Relaxed structures from a DFT study of these cases:
- WF6 adsorbed on a full inhibitor layer of (dimethylamino)trimethylsilane (bound by SiMe3(NMe2) + H* → SiC3H9* + C2H7N; 2.8 per nm²) on amorphous SiO2 with 4.1 OH per nm²
- the reaction WF6 → WF5* + F* at a full inhibitor layer of (dimethylamino)trimethylsilane (bound by SiMe3(NMe2) + H* → SiC3H9* + C2H7N; 2.8 per nm²) on amorphous SiO2 with 4.1 OH per nm²
- the reaction O-[C3H9Si]* + WF6 → O-WF5* + [C3H9Si]F at a full inhibitor layer of (dimethylamino)trimethylsilane (bound by SiMe3(NMe2) + H* → SiC3H9* + C2H7N; 2.8 per nm²) on amorphous SiO2 with 4.1 OH per nm²
- the reaction O-H* + WF6 → O-WF5* + HF at a full inhibitor layer of (dimethylamino)trimethylsilane (bound by SiMe3(NMe2) + H* → SiC3H9* + C2H7N; 2.8 per nm²) on amorphous SiO2 with 4.1 OH per nm²
- WF6 adsorbed on a full inhibitor layer of (dimethylamino)trimethylsilane (bound by SiMe3(NMe2) + H* → SiC3H9* + C2H7N; 2.8 per nm²), less one molecule per cell, on amorphous SiO2 with 4.1 OH per nm²
- the reaction WF6 → WF5* + F* at a full inhibitor layer of (dimethylamino)trimethylsilane (bound by SiMe3(NMe2) + H* → SiC3H9* + C2H7N; 2.8 per nm²), less one molecule per cell, on amorphous SiO2 with 4.1 OH per nm²
- the reaction O-H* + WF6 → O-WF5* + HF at a full inhibitor layer of (dimethylamino)trimethylsilane (bound by SiMe3(NMe2) + H* → SiC3H9* + C2H7N; 2.8 per nm²), less one molecule per cell, on amorphous SiO2 with 4.1 OH per nm²
- the reaction O-[C3H9Si]* + WF6 → O-WF5* + [C3H9Si]F at a full inhibitor layer of (dimethylamino)trimethylsilane (bound by SiMe3(NMe2) + H* → SiC3H9* + C2H7N; 2.8 per nm²), less one molecule per cell, on amorphous SiO2 with 4.1 OH per nm²

They can include metastable forms and reference structures, such as a clean host or a free molecule. Learned potentials proposed many of the starting structures, and made any amorphous part.

A slab (C9F6H36O60Si32W), relaxed in r2SCAN+rVV10 with the first 34 atoms held:
144
Lattice="12.0481 0 0 -0.1842 12.0409 0 0 0 27.5" pbc="T T F"
H 6.495 8.504 6
H 1.397 2.37 6.221
H 5.891 4.253 6.189
H 11.44 11.547 6.235
O 0.269 11.591 6.618
O 0.771 2.226 6.933
O 8.161 3.645 7.092
H 10.633 4.226 7.212
Si 6.606 3.958 7.436
Si 6.571 8.685 7.449
Si 0.771 0.764 7.654
O 7.192 10.182 7.743
H 2.94 4.14 7.884
Si 9.444 3.98 8.027
O 5.941 2.668 8.148
O 7.549 7.546 8.092
O 5.076 8.57 8.086
O 2.237 0.405 8.21
O 6.488 5.182 8.481
O 9.145 0.083 8.704
O 11.695 0.874 8.784
O 9.067 5.368 8.81
O 3.884 10.753 8.875
O 9.703 2.679 8.951
Si 7.654 6.183 8.968
Si 7.948 10.878 9
Si 3.326 0.06 9.347
Si 10.2 1.178 9.301
Si 4.285 9.267 9.312
O 8.806 9.659 9.647
O 2.968 8.441 9.835
O 6.863 11.426 10.101
O 5.329 9.28 10.562
O 2.308 11.819 10.685
Si 3.016 4.303 9.327
O 3.047 5.899 9.451
O 4.472 1.16 9.661
Si 5.357 2.514 9.658
O 4.375 3.74 9.992
O 1.798 3.62 10.15
O 7.284 6.454 10.514
Si 2.862 7.019 10.568
O 6.54 2.636 10.766
O 10.334 1.096 10.907
Si 9.209 9.475 11.212
O 1.414 6.774 11.254
O 11.737 3.272 11.549
O 10.689 10.012 11.498
O 4.137 7.039 11.586
O 9.041 3.183 11.746
Si 1.304 3.327 11.668
O 9.003 7.958 11.705
Si 7.113 11.472 11.72
Si 10.451 2.371 11.914
Si 7.662 7.078 11.942
Si 4.968 8.408 11.92
Si 7.602 2.459 11.97
Si 1.992 0.298 12.127
O 7.898 0.875 12.074
O 8.203 10.365 12.093
O 1.975 1.933 12.201
O 0.301 11.848 12.354
O 6.407 7.969 12.531
O 1.704 4.584 12.645
Si 1.175 6.132 12.73
Si 11.385 10.646 12.814
O 5.915 11.207 12.782
O 3.983 9.259 12.876
O 7.961 5.945 13.045
O 11.709 6.15 13.307
O 2.725 11.619 13.261
O 10.695 1.877 13.421
O 0.211 9.41 13.386
O 7.084 2.865 13.452
O 1.933 7.219 13.687
O 10.316 11.312 13.852
Si 3.345 10.285 13.958
Si 1.128 8.487 14.352
Si 5.93 11.31 14.428
Si 10.231 0.759 14.495
H 4.362 3.511 14.645
Si 8.326 6.159 14.619
O 9.684 7.045 14.696
O 6.103 0.836 14.81
O 8.683 1.128 14.833
Si 7.28 1.932 14.784
H 5.27 5.018 14.828
Si 11.216 6.557 14.828
H 1.915 1.904 14.928
H 6.631 7.578 14.851
O 2.27 9.495 14.89
O 4.514 10.74 14.955
O 7.114 10.504 15.147
H 0.784 3.249 15.169
C 4.675 4.274 15.363
O 8.711 4.797 15.391
O 7.094 6.906 15.363
O 0.094 7.787 15.387
C 1.373 2.483 15.679
H 8.047 4.152 15.716
H 3.771 4.771 15.721
O 11.37 5.312 15.845
O 11.059 0.872 15.851
H 10.544 4.807 15.918
O 7.061 2.888 16.074
H 2.116 3.003 16.289
H 9.954 10.181 16.34
H 9.26 8.562 16.402
H 1.416 11.364 16.532
F 2.067 6.17 16.6
Si 0.293 1.415 16.751
Si 5.642 3.521 16.76
C 9.219 9.553 16.849
Si 7.525 10.293 16.768
H 4.392 1.377 16.893
H 6.2 8.216 17.16
H 8.545 0.537 17.347
H 5.23 9.669 17.44
C 1.02 11.955 17.361
H 6.79 0.435 17.538
H 6.757 5.594 17.539
C 4.676 2.167 17.592
C 6.223 9.228 17.565
C 7.541 11.93 17.661
H 11.13 3.294 17.827
H 9.525 9.467 17.896
H 0.365 11.304 17.946
H 2.049 0.195 17.995
H 3.76 2.595 18.008
C 6.248 4.751 18.009
F 1.548 8.328 17.991
C 11.647 2.395 18.172
F 3.788 7.064 18.315
H 5.228 1.718 18.42
W 2.008 6.597 18.385
F 0.239 6.142 18.519
H 5.416 5.152 18.592
H 6.416 9.149 18.638
H 6.94 4.271 18.705
H 7.663 11.733 18.73
H 10.942 1.8 18.757
H 0.4 2.719 18.843
F 2.492 4.853 18.763
F 2.032 6.976 20.186

A slab (C9F6H36O60Si32W), relaxed in r2SCAN+rVV10 with the first 34 atoms held:
144
Lattice="12.0481 0 0 -0.1842 12.0409 0 0 0 27.5" pbc="T T F"
H 6.495 8.504 6
H 1.397 2.37 6.221
H 5.891 4.253 6.189
H 11.44 11.547 6.235
O 0.269 11.591 6.618
O 0.771 2.226 6.933
O 8.161 3.645 7.092
H 10.633 4.226 7.212
Si 6.606 3.958 7.436
Si 6.571 8.685 7.449
Si 0.771 0.764 7.654
O 7.192 10.182 7.743
H 2.94 4.14 7.884
Si 9.444 3.98 8.027
O 5.941 2.668 8.148
O 7.549 7.546 8.092
O 5.076 8.57 8.086
O 2.237 0.405 8.21
O 6.488 5.182 8.481
O 9.145 0.083 8.704
O 11.695 0.874 8.784
O 9.067 5.368 8.81
O 3.884 10.753 8.875
O 9.703 2.679 8.951
Si 7.654 6.183 8.968
Si 7.948 10.878 9
Si 3.326 0.06 9.347
Si 10.2 1.178 9.301
Si 4.285 9.267 9.312
O 8.806 9.659 9.647
O 2.968 8.441 9.835
O 6.863 11.426 10.101
O 5.329 9.28 10.562
O 2.308 11.819 10.685
Si 3.013 4.302 9.327
O 3.042 5.898 9.451
O 4.471 1.16 9.661
Si 5.356 2.515 9.656
O 4.373 3.74 9.991
O 1.795 3.616 10.147
O 7.29 6.454 10.515
Si 2.86 7.019 10.568
O 6.541 2.637 10.759
O 10.336 1.099 10.908
Si 9.212 9.481 11.212
O 1.412 6.773 11.255
O 10.691 10.016 11.507
O 11.737 3.274 11.554
O 4.138 7.037 11.583
O 9.04 3.186 11.746
Si 1.305 3.324 11.666
O 9.008 7.963 11.704
Si 7.113 11.476 11.719
Si 10.45 2.374 11.916
Si 7.671 7.081 11.942
Si 4.971 8.405 11.919
Si 7.599 2.463 11.966
Si 1.993 0.293 12.129
O 7.898 0.88 12.073
O 8.201 10.368 12.092
O 1.97 1.928 12.198
O 0.309 11.831 12.376
O 6.41 7.963 12.531
O 1.715 4.581 12.64
Si 1.182 6.128 12.732
Si 11.377 10.641 12.833
O 5.913 11.216 12.779
O 3.99 9.256 12.876
O 7.986 5.954 13.045
O 11.724 6.133 13.33
O 2.739 11.621 13.256
O 10.689 1.88 13.425
O 7.066 2.876 13.44
O 0.176 9.396 13.428
O 1.943 7.22 13.681
O 10.3 11.321 13.854
Si 3.351 10.284 13.954
Si 1.132 8.477 14.364
Si 5.925 11.325 14.424
Si 10.208 0.768 14.498
H 4.263 3.511 14.631
Si 8.355 6.144 14.62
O 9.715 7.025 14.732
O 6.083 0.852 14.804
O 8.662 1.154 14.831
Si 7.256 1.954 14.778
H 5.209 5 14.766
H 1.886 1.78 14.871
Si 11.246 6.529 14.861
H 6.648 7.546 14.868
O 2.271 9.497 14.88
O 4.517 10.739 14.955
O 7.12 10.534 15.143
H 0.812 3.163 15.151
C 4.609 4.279 15.328
O 8.732 4.76 15.354
O 7.123 6.88 15.376
O 0.139 7.747 15.417
C 1.39 2.375 15.64
H 8.056 4.15 15.717
H 3.726 4.805 15.701
O 11.019 0.875 15.864
H 10.579 4.747 15.901
O 11.395 5.272 15.865
O 7.019 2.916 16.062
H 2.171 2.865 16.225
H 9.948 10.222 16.279
H 9.28 8.599 16.425
H 1.318 11.234 16.458
Si 0.302 1.341 16.736
Si 5.59 3.545 16.727
C 9.235 9.607 16.832
Si 7.531 10.327 16.763
H 4.374 1.382 16.897
H 6.218 8.242 17.154
C 0.984 11.839 17.304
H 8.544 0.57 17.355
H 5.242 9.695 17.431
H 6.787 0.468 17.53
H 6.712 5.617 17.483
C 4.649 2.187 17.582
C 6.233 9.254 17.559
C 7.537 11.962 17.66
H 11.278 3.264 17.847
H 2.052 0.044 17.898
H 9.569 9.574 17.873
H 0.329 11.218 17.918
H 3.727 2.6 18.002
C 6.145 4.816 17.958
C 11.736 2.332 18.183
F 9.475 4.928 18.207
F 10.914 7.12 18.196
H 5.218 1.761 18.411
H 5.279 5.273 18.446
H 6.428 9.175 18.631
H 6.762 4.359 18.736
H 7.648 11.761 18.73
H 10.995 1.776 18.762
F 8.399 7.203 18.838
H 0.509 2.595 18.855
W 9.863 6.253 19.421
F 11.321 5.3 20.007
F 8.808 5.397 20.665
F 10.215 7.571 20.657

A slab (C9F6H36O60Si32W), relaxed in r2SCAN+rVV10 with the first 34 atoms held:
144
Lattice="12.0481 0 0 -0.1842 12.0409 0 0 0 27.5" pbc="T T F"
H 6.495 8.504 6
H 1.397 2.37 6.221
H 5.891 4.253 6.189
H 11.44 11.547 6.235
O 0.269 11.591 6.618
O 0.771 2.226 6.933
O 8.161 3.645 7.092
H 10.633 4.226 7.212
Si 6.606 3.958 7.436
Si 6.571 8.685 7.449
Si 0.771 0.764 7.654
O 7.192 10.182 7.743
H 2.94 4.14 7.884
Si 9.444 3.98 8.027
O 5.941 2.668 8.148
O 7.549 7.546 8.092
O 5.076 8.57 8.086
O 2.237 0.405 8.21
O 6.488 5.182 8.481
O 9.145 0.083 8.704
O 11.695 0.874 8.784
O 9.067 5.368 8.81
O 3.884 10.753 8.875
O 9.703 2.679 8.951
Si 7.654 6.183 8.968
Si 7.948 10.878 9
Si 3.326 0.06 9.347
Si 10.2 1.178 9.301
Si 4.285 9.267 9.312
O 8.806 9.659 9.647
O 2.968 8.441 9.835
O 6.863 11.426 10.101
O 5.329 9.28 10.562
O 2.308 11.819 10.685
Si 3.014 4.302 9.327
O 3.045 5.899 9.45
O 4.472 1.16 9.661
Si 5.357 2.515 9.658
O 4.374 3.739 9.991
O 1.796 3.62 10.151
O 7.286 6.455 10.514
Si 2.863 7.019 10.568
O 6.541 2.637 10.765
O 10.336 1.097 10.907
Si 9.211 9.477 11.211
O 1.417 6.774 11.259
O 10.692 10.013 11.492
O 11.737 3.272 11.555
O 4.139 7.038 11.584
O 9.042 3.183 11.75
Si 1.305 3.326 11.67
O 9.007 7.959 11.704
Si 7.114 11.472 11.72
Si 10.452 2.369 11.918
Si 7.668 7.078 11.942
Si 4.971 8.407 11.92
Si 7.601 2.459 11.971
Si 1.994 0.297 12.129
O 7.9 0.876 12.071
O 8.203 10.365 12.092
O 1.973 1.931 12.202
O 0.307 11.839 12.363
O 6.41 7.965 12.532
O 1.71 4.582 12.646
Si 1.183 6.129 12.734
Si 11.385 10.639 12.814
O 5.917 11.211 12.785
O 3.987 9.257 12.877
O 7.975 5.944 13.041
O 11.719 6.147 13.317
O 2.736 11.623 13.257
O 10.694 1.87 13.424
O 0.203 9.397 13.386
O 7.079 2.864 13.452
O 1.942 7.218 13.689
O 10.309 11.304 13.845
Si 3.35 10.287 13.956
Si 1.134 8.486 14.35
Si 5.93 11.314 14.431
Si 10.223 0.749 14.493
Si 8.343 6.15 14.616
H 4.299 3.496 14.72
O 9.699 7.038 14.705
O 6.097 0.839 14.817
O 8.676 1.126 14.828
Si 7.275 1.934 14.785
H 5.237 4.992 14.823
Si 11.231 6.552 14.84
H 6.626 7.541 14.825
O 2.268 9.502 14.883
H 1.89 1.846 14.986
O 4.516 10.738 14.957
O 7.114 10.507 15.15
H 0.835 3.242 15.276
C 4.655 4.272 15.403
O 8.733 4.785 15.379
O 7.107 6.895 15.355
O 0.111 7.783 15.396
H 8.067 4.145 15.71
O 11.047 0.849 15.85
C 1.382 2.429 15.759
H 3.776 4.794 15.789
H 10.574 4.792 15.921
O 11.394 5.308 15.858
O 7.066 2.894 16.073
H 9.263 8.579 16.347
H 2.155 2.885 16.382
H 9.945 10.202 16.412
H 1.369 11.311 16.617
Si 0.254 1.375 16.795
Si 5.667 3.546 16.782
F 2.066 6.23 16.781
Si 7.507 10.279 16.772
C 9.202 9.537 16.858
H 4.43 1.398 17.005
H 6.126 8.225 17.097
H 8.524 0.52 17.353
C 0.944 11.904 17.431
H 6.764 5.655 17.488
H 5.212 9.693 17.475
H 6.77 0.415 17.557
C 6.192 9.214 17.551
C 4.727 2.21 17.672
C 7.524 11.912 17.673
H 11.053 3.25 17.831
F 1.925 8.587 17.864
H 9.479 9.383 17.905
C 6.302 4.803 17.988
H 0.259 11.258 17.987
H 1.949 0.133 18.102
H 3.816 2.642 18.099
C 11.559 2.352 18.193
F -0.051 6.941 18.252
H 5.302 1.79 18.5
W 1.763 6.865 18.478
H 5.488 5.188 18.606
H 6.411 9.074 18.613
H 10.831 1.752 18.745
H 7.039 4.349 18.655
H 7.654 11.714 18.742
F 3.579 6.814 18.799
H 0.281 2.676 18.898
F 1.623 5.121 19.06
F 1.549 7.468 20.204

A slab (C9H36O60Si32), relaxed in r2SCAN+rVV10 with the first 34 atoms held:
137
Lattice="12.0481 0 0 -0.1842 12.0409 0 0 0 27.5" pbc="T T F"
H 6.495 8.504 6
H 1.397 2.37 6.221
H 5.891 4.253 6.189
H 11.44 11.547 6.235
O 0.269 11.591 6.618
O 0.771 2.226 6.933
O 8.161 3.645 7.092
H 10.633 4.226 7.212
Si 6.606 3.958 7.436
Si 6.571 8.685 7.449
Si 0.771 0.764 7.654
O 7.192 10.182 7.743
H 2.94 4.14 7.884
Si 9.444 3.98 8.027
O 5.941 2.668 8.148
O 7.549 7.546 8.092
O 5.076 8.57 8.086
O 2.237 0.405 8.21
O 6.488 5.182 8.481
O 9.145 0.083 8.704
O 11.695 0.874 8.784
O 9.067 5.368 8.81
O 3.884 10.753 8.875
O 9.703 2.679 8.951
Si 7.654 6.183 8.968
Si 7.948 10.878 9
Si 3.326 0.06 9.347
Si 10.2 1.178 9.301
Si 4.285 9.267 9.312
O 8.806 9.659 9.647
O 2.968 8.441 9.835
O 6.863 11.426 10.101
O 5.329 9.28 10.562
O 2.308 11.819 10.685
Si 3.013 4.302 9.327
O 3.042 5.898 9.452
O 4.471 1.16 9.661
Si 5.356 2.515 9.656
O 4.373 3.74 9.991
O 1.796 3.616 10.148
O 7.29 6.452 10.516
Si 2.86 7.019 10.569
O 6.542 2.637 10.758
O 10.337 1.099 10.907
Si 9.212 9.479 11.212
O 1.413 6.774 11.258
O 10.691 10.015 11.506
O 11.738 3.276 11.555
O 4.138 7.038 11.584
O 9.041 3.187 11.745
Si 1.306 3.326 11.668
O 9.007 7.961 11.704
Si 7.114 11.476 11.719
Si 10.451 2.374 11.916
Si 7.67 7.079 11.943
Si 4.971 8.406 11.919
Si 7.601 2.463 11.964
Si 1.994 0.294 12.129
O 7.9 0.88 12.072
O 8.202 10.367 12.092
O 1.972 1.929 12.199
O 0.309 11.834 12.374
O 6.41 7.964 12.53
O 1.717 4.582 12.641
Si 1.184 6.129 12.736
Si 11.379 10.642 12.83
O 5.916 11.216 12.782
O 3.991 9.257 12.877
O 7.982 5.954 13.049
O 11.727 6.132 13.335
O 2.74 11.623 13.256
O 10.689 1.88 13.424
O 7.068 2.876 13.438
O 0.182 9.398 13.421
O 1.945 7.223 13.683
O 10.302 11.32 13.854
Si 3.352 10.287 13.955
Si 1.133 8.481 14.363
Si 5.928 11.324 14.427
Si 10.209 0.767 14.496
H 4.275 3.533 14.623
Si 8.347 6.17 14.624
O 9.713 7.041 14.716
O 6.085 0.851 14.806
O 8.662 1.153 14.828
Si 7.257 1.953 14.776
H 5.214 5.025 14.768
H 6.65 7.588 14.826
H 1.871 1.82 14.887
Si 11.241 6.541 14.86
O 2.272 9.502 14.882
O 4.518 10.74 14.956
O 7.12 10.53 15.147
H 0.784 3.196 15.157
C 4.617 4.298 15.325
O 8.712 4.804 15.398
O 7.115 6.931 15.355
O 0.136 7.758 15.415
C 1.366 2.415 15.652
H 8.035 4.169 15.715
H 3.73 4.818 15.7
O 11.018 0.875 15.863
H 10.556 4.787 15.933
O 11.381 5.294 15.876
O 7.022 2.921 16.055
H 2.14 2.914 16.239
H 9.955 10.187 16.307
H 9.256 8.574 16.423
H 1.317 11.274 16.479
Si 0.283 1.371 16.744
Si 5.597 3.561 16.723
C 9.226 9.577 16.844
Si 7.531 10.318 16.768
H 4.37 1.407 16.89
H 6.205 8.244 17.147
H 8.545 0.565 17.345
C 0.985 11.885 17.323
H 6.79 0.458 17.536
H 6.725 5.636 17.468
H 5.242 9.696 17.462
C 4.651 2.207 17.578
C 6.234 9.249 17.568
C 7.543 11.956 17.66
H 2.056 0.101 17.908
H 11.235 3.291 17.866
C 6.168 4.83 17.948
H 9.547 9.518 17.888
H 0.34 11.262 17.947
H 3.733 2.625 18.002
C 11.686 2.35 18.188
H 5.221 1.775 18.403
H 5.309 5.281 18.451
H 6.444 9.156 18.637
H 10.935 1.781 18.741
H 6.802 4.376 18.713
H 7.665 11.76 18.729
H 0.446 2.596 18.881

A slab (C9F6H36O60Si32W), relaxed in r2SCAN+rVV10 with the first 34 atoms held:
144
Lattice="12.0481 0 0 -0.1842 12.0409 0 0 0 27.5" pbc="T T F"
H 6.495 8.504 6
H 1.397 2.37 6.221
H 5.891 4.253 6.189
H 11.44 11.547 6.235
O 0.269 11.591 6.618
O 0.771 2.226 6.933
O 8.161 3.645 7.092
H 10.633 4.226 7.212
Si 6.606 3.958 7.436
Si 6.571 8.685 7.449
Si 0.771 0.764 7.654
O 7.192 10.182 7.743
H 2.94 4.14 7.884
Si 9.444 3.98 8.027
O 5.941 2.668 8.148
O 7.549 7.546 8.092
O 5.076 8.57 8.086
O 2.237 0.405 8.21
O 6.488 5.182 8.481
O 9.145 0.083 8.704
O 11.695 0.874 8.784
O 9.067 5.368 8.81
O 3.884 10.753 8.875
O 9.703 2.679 8.951
Si 7.654 6.183 8.968
Si 7.948 10.878 9
Si 3.326 0.06 9.347
Si 10.2 1.178 9.301
Si 4.285 9.267 9.312
O 8.806 9.659 9.647
O 2.968 8.441 9.835
O 6.863 11.426 10.101
O 5.329 9.28 10.562
O 2.308 11.819 10.685
Si 3.012 4.301 9.329
O 3.047 5.898 9.452
O 4.475 1.159 9.662
Si 5.358 2.514 9.657
O 4.371 3.736 9.992
O 1.792 3.628 10.159
O 7.296 6.442 10.52
Si 2.861 7.019 10.568
O 6.552 2.645 10.753
O 10.33 1.09 10.909
Si 9.213 9.481 11.211
O 1.412 6.773 11.254
O 10.691 10.024 11.489
O 11.74 3.244 11.572
O 4.138 7.038 11.585
Si 1.305 3.322 11.678
O 9.011 7.961 11.708
Si 7.114 11.474 11.721
O 9.054 3.173 11.775
Si 10.457 2.342 11.945
Si 7.668 7.083 11.939
Si 4.97 8.407 11.915
Si 7.604 2.46 11.966
Si 1.998 0.307 12.127
O 7.898 0.878 12.064
O 8.202 10.365 12.093
O 1.998 1.94 12.208
O 0.298 11.877 12.345
O 6.416 7.978 12.516
O 1.688 4.585 12.656
Si 1.164 6.131 12.727
Si 11.397 10.661 12.8
O 5.924 11.221 12.794
O 3.998 9.264 12.869
O 7.962 5.968 13.073
O 2.733 11.619 13.248
O 11.684 6.156 13.291
O 0.265 9.433 13.326
O 7.057 2.873 13.436
O 10.701 1.84 13.452
O 1.922 7.206 13.691
Si 3.36 10.293 13.948
O 10.325 11.293 13.857
Si 1.148 8.509 14.326
Si 5.932 11.321 14.441
Si 10.201 0.731 14.528
Si 8.257 6.292 14.637
O 9.676 7.056 14.746
O 6.085 0.845 14.835
O 8.646 1.139 14.801
Si 7.252 1.95 14.775
H 4.745 4.641 14.81
Si 11.219 6.616 14.795
H 6.713 7.892 14.784
H 4.054 3.013 14.914
O 2.3 9.488 14.871
O 4.515 10.749 14.954
O 7.105 10.495 15.163
O 7.053 7.145 15.289
O 0.063 7.861 15.334
H 1.972 0.892 15.366
C 4.348 3.889 15.498
O 8.491 4.96 15.551
H 7.838 4.213 15.701
O 11.447 5.369 15.804
O 10.927 0.806 15.936
H 1.337 2.426 15.969
O 7.016 2.957 16.03
H 3.444 4.302 15.955
H -0.013 10.279 15.996
H 9.705 9.475 16.194
C 1.603 1.408 16.258
H 9.135 5.172 16.724
Si 5.579 3.46 16.821
Si 7.436 10.264 16.809
Si 0.144 0.495 16.969
H 2.429 1.467 16.967
H 8.787 8.185 16.974
C 8.981 9.256 16.98
C 0.271 10.702 16.959
H 5.701 8.499 17.072
H 1.321 10.463 17.132
F 10.949 3.462 17.197
F 1.414 5.838 17.196
H 6.32 5.804 17.213
H 8.817 0.351 17.328
H 4.772 1.176 17.378
H 7.07 0.565 17.467
W 11.817 5.06 17.629
F 9.589 5.425 17.617
C 5.964 9.427 17.583
H 5.083 10.073 17.583
C 7.705 11.909 17.638
H 11.729 10.182 17.714
C 6.072 4.937 17.827
C 4.978 2.097 17.926
H 9.452 9.494 17.937
F 11.498 6.844 18.04
F 1.05 3.804 18.149
H 4.047 2.422 18.399
H 6.925 4.716 18.474
H 5.235 5.223 18.47
H 6.194 9.175 18.622
C 11.723 0.942 18.709
H 5.692 1.878 18.721
H 7.762 11.739 18.718
H 11.508 1.992 18.88
H 10.847 0.356 19.003
H 0.492 0.648 19.375
F 11.269 4.856 19.385

A slab (C9F5H35O60Si32W), relaxed in r2SCAN+rVV10 with the first 34 atoms held:
142
Lattice="12.0481 0 0 -0.1842 12.0409 0 0 0 27.5" pbc="T T F"
H 6.495 8.504 6
H 1.397 2.37 6.221
H 5.891 4.253 6.189
H 11.44 11.547 6.235
O 0.269 11.591 6.618
O 0.771 2.226 6.933
O 8.161 3.645 7.092
H 10.633 4.226 7.212
Si 6.606 3.958 7.436
Si 6.571 8.685 7.449
Si 0.771 0.764 7.654
O 7.192 10.182 7.743
H 2.94 4.14 7.884
Si 9.444 3.98 8.027
O 5.941 2.668 8.148
O 7.549 7.546 8.092
O 5.076 8.57 8.086
O 2.237 0.405 8.21
O 6.488 5.182 8.481
O 9.145 0.083 8.704
O 11.695 0.874 8.784
O 9.067 5.368 8.81
O 3.884 10.753 8.875
O 9.703 2.679 8.951
Si 7.654 6.183 8.968
Si 7.948 10.878 9
Si 3.326 0.06 9.347
Si 10.2 1.178 9.301
Si 4.285 9.267 9.312
O 8.806 9.659 9.647
O 2.968 8.441 9.835
O 6.863 11.426 10.101
O 5.329 9.28 10.562
O 2.308 11.819 10.685
Si 3.01 4.298 9.329
O 3.021 5.894 9.461
O 4.472 1.162 9.663
Si 5.361 2.516 9.662
O 4.374 3.742 9.989
O 1.795 3.608 10.154
O 7.28 6.47 10.506
Si 2.857 7.021 10.574
O 6.541 2.643 10.774
O 10.334 1.094 10.907
Si 9.211 9.482 11.212
O 1.415 6.781 11.283
O 10.687 10.028 11.497
O 11.74 3.257 11.569
O 4.14 7.035 11.583
Si 1.307 3.312 11.673
O 9.013 7.962 11.704
Si 7.112 11.473 11.721
O 9.045 3.172 11.778
Si 10.453 2.352 11.937
Si 7.67 7.083 11.933
Si 4.975 8.403 11.917
Si 7.597 2.457 11.988
Si 2.001 0.298 12.128
O 7.899 0.874 12.068
O 8.203 10.366 12.096
O 1.99 1.931 12.214
O 0.308 11.857 12.355
O 6.414 7.968 12.529
O 1.715 4.57 12.65
Si 1.185 6.11 12.747
Si 11.4 10.649 12.809
O 5.92 11.21 12.791
O 3.991 9.247 12.876
O 7.971 5.931 13.008
O 2.742 11.608 13.242
O 11.714 6.087 13.341
O 0.252 9.402 13.328
O 10.714 1.841 13.436
O 7.066 2.845 13.469
O 1.927 7.19 13.721
O 10.359 11.288 13.892
Si 3.36 10.284 13.951
Si 1.144 8.499 14.332
Si 5.939 11.302 14.439
Si 10.24 0.743 14.529
Si 8.301 6.097 14.594
O 9.65 7.021 14.69
O 6.114 0.819 14.848
O 8.684 1.105 14.818
Si 7.288 1.922 14.806
Si 11.187 6.616 14.793
H 6.589 7.492 14.811
O 2.283 9.494 14.879
H 4.165 3.185 15.035
H 4.918 4.789 15.047
O 4.517 10.737 14.955
H 1.966 0.789 15.198
O 7.108 10.467 15.155
O 8.724 4.737 15.31
O 7.046 6.819 15.327
O 0.055 7.841 15.343
C 4.495 4.004 15.68
H 8.09 4.12 15.726
O 11.026 0.893 15.906
O 11.393 5.444 15.932
H 1.731 2.269 16.132
O 7.092 2.865 16.106
H 11.881 10.208 16.051
C 1.78 1.181 16.201
H 3.609 4.412 16.174
H 9.672 9.343 16.229
H 2.646 0.922 16.815
H 8.631 8.05 16.834
Si 7.419 10.198 16.791
Si 0.222 0.469 16.922
Si 5.729 3.422 16.945
H 5.626 8.499 17.019
C 8.896 9.097 16.955
C 0.11 10.655 17.005
H 8.911 0.211 17.326
H 1.108 10.3 17.269
H 4.861 1.139 17.367
F 10.367 3.43 17.373
H 7.185 0.517 17.505
H 6.705 5.645 17.452
F 0.853 4.079 17.623
C 5.913 9.409 17.551
H 5.052 10.08 17.56
C 7.782 11.812 17.649
W 11.288 4.989 17.71
H 11.459 10.267 17.748
F 9.698 5.909 17.913
C 5.039 2.032 17.97
C 6.347 4.791 18.03
H 9.319 9.219 17.956
F 0.16 6.518 18.2
H 4.083 2.341 18.401
C 11.928 1.086 18.642
H 6.131 9.126 18.585
H 7.162 4.445 18.671
H 5.542 5.145 18.68
H 7.853 11.62 18.724
H 5.705 1.766 18.793
H 0.134 2.13 18.808
H 10.876 0.947 18.901
H 0.47 0.489 19.344
F 11.2 4.58 19.522
